Relaxed surfaces of CoPt (P4/nmm)

Miller indices refer to the conventional cell with roughly a = 2.7 Å, c = 7.4 Å. A slab's termination, or an adsorbate's site, needn't be the most stable one. Unless it was free, the lattice is the bulk crystal's, which may come from another functional.

A (001) slab (4 Co and 4 Pt atoms, net moment 8.7 μB), relaxed in RPBE:
8
Lattice="2.7225 0 0 0 2.7225 0 0 0 26.9174" pbc="T T F"
Pt 2.042 2.042 7.13
Co 0.681 0.681 8.934
Co 2.042 2.042 10.544
Pt 0.681 0.681 12.382
Pt 2.042 2.042 14.535
Co 0.681 0.681 16.373
Co 2.042 2.042 17.983
Pt 0.681 0.681 19.788

A (001) slab with H added as an adsorbate (20 Co, 1 H and 20 Pt atoms, net moment 43.2 μB), relaxed in RPBE with the first 20 atoms held:
41
Lattice="2.7225 5.445 0 -5.445 2.7225 0 0 0 26.9174" pbc="T T F"
Pt -3.403 2.042 5.88
Pt -0.681 2.042 5.88
Pt -3.403 4.764 5.88
Pt -0.681 4.764 5.88
Pt 2.042 4.764 5.88
Co -4.764 3.403 7.684
Co -2.042 3.403 7.684
Co 0.681 3.403 7.684
Co -2.042 6.126 7.684
Co 0.681 6.126 7.684
Co -3.403 2.042 9.294
Co -0.681 2.042 9.294
Co -3.403 4.764 9.294
Co -0.681 4.764 9.294
Co 2.042 4.764 9.294
Pt -4.764 3.403 11.132
Pt -2.042 3.403 11.132
Pt 0.681 3.403 11.132
Pt -2.042 6.126 11.132
Pt 0.681 6.126 11.132
Pt -3.404 2.044 13.282
Pt -0.68 2.04 13.282
Pt -3.402 4.765 13.288
Pt -0.681 4.764 13.286
Pt 2.04 4.764 13.288
Co -4.764 3.403 15.127
Co -2.038 3.394 15.124
Co 0.665 3.393 15.125
Co -2.026 6.135 15.124
Co 0.677 6.134 15.124
Co -0.681 2.032 16.746
Co -3.403 2.052 16.746
Co -3.407 4.77 16.712
Co -0.681 4.764 16.707
Co 2.047 4.757 16.712
Pt -4.764 3.403 18.525
Pt 0.691 3.413 18.508
Pt -2.053 6.115 18.509
Pt -2.036 3.428 18.593
Pt 0.674 6.1 18.593
H -2.037 2.04 19.66

A (001) slab with CO added as an adsorbate (1 C, 20 Co, 1 O and 20 Pt atoms, net moment 42.9 μB), relaxed in RPBE with the first 20 atoms held:
42
Lattice="2.7225 5.445 0 -5.445 2.7225 0 0 0 26.9174" pbc="T T F"
Pt -3.403 2.042 5.88
Pt -0.681 2.042 5.88
Pt -3.403 4.764 5.88
Pt -0.681 4.764 5.88
Pt 2.042 4.764 5.88
Co -4.764 3.403 7.684
Co -2.042 3.403 7.684
Co 0.681 3.403 7.684
Co -2.042 6.126 7.684
Co 0.681 6.126 7.684
Co -3.403 2.042 9.294
Co -0.681 2.042 9.294
Co -3.403 4.764 9.294
Co -0.681 4.764 9.294
Co 2.042 4.764 9.294
Pt -4.764 3.403 11.132
Pt -2.042 3.403 11.132
Pt 0.681 3.403 11.132
Pt -2.042 6.126 11.132
Pt 0.681 6.126 11.132
Pt -3.401 2.042 13.281
Pt -0.68 2.039 13.286
Pt -3.404 4.769 13.286
Pt -0.683 4.765 13.28
Pt 2.042 4.765 13.291
Co -4.744 3.391 15.126
Co -2.042 3.405 15.124
Co 0.662 3.419 15.126
Co -2.026 6.135 15.133
Co 0.664 6.119 15.133
Co -3.389 2.055 16.741
Co -0.679 2.05 16.698
Co -3.401 4.761 16.7
Co -0.696 4.751 16.742
Co 2.042 4.768 16.691
Pt -4.79 3.418 18.487
Pt -2.041 3.402 18.515
Pt 0.707 3.389 18.487
Pt -2.063 6.135 18.671
Pt 0.702 6.115 18.67
C -0.679 6.108 20.147
O -0.678 6.091 21.325

A (001) slab with CO added as an adsorbate (1 C, 20 Co, 1 O and 20 Pt atoms, net moment 42.9 μB), relaxed in RPBE with the first 20 atoms held:
42
Lattice="2.7225 5.445 0 -5.445 2.7225 0 0 0 26.9174" pbc="T T F"
Pt -3.403 2.042 5.88
Pt -0.681 2.042 5.88
Pt -3.403 4.764 5.88
Pt -0.681 4.764 5.88
Pt 2.042 4.764 5.88
Co -4.764 3.403 7.684
Co -2.042 3.403 7.684
Co 0.681 3.403 7.684
Co -2.042 6.126 7.684
Co 0.681 6.126 7.684
Co -3.403 2.042 9.294
Co -0.681 2.042 9.294
Co -3.403 4.764 9.294
Co -0.681 4.764 9.294
Co 2.042 4.764 9.294
Pt -4.764 3.403 11.132
Pt -2.042 3.403 11.132
Pt 0.681 3.403 11.132
Pt -2.042 6.126 11.132
Pt 0.681 6.126 11.132
Pt -3.405 2.037 13.283
Pt -0.678 2.047 13.283
Pt -3.398 4.762 13.283
Pt -0.681 4.764 13.302
Pt 2.037 4.767 13.283
Co -4.764 3.403 15.111
Co -2.056 3.379 15.129
Co 0.705 3.389 15.129
Co -2.066 6.14 15.128
Co 0.695 6.149 15.128
Co -0.642 2.018 16.74
Co -3.443 2.066 16.741
Co -3.427 4.725 16.74
Co -0.681 4.765 16.682
Co 2.066 4.804 16.74
Pt -2.012 3.392 18.499
Pt 0.692 3.433 18.498
Pt -2.053 6.096 18.499
Pt 0.65 6.137 18.499
Pt -4.764 3.403 18.788
C -4.776 3.409 20.655
O -4.781 3.412 21.812
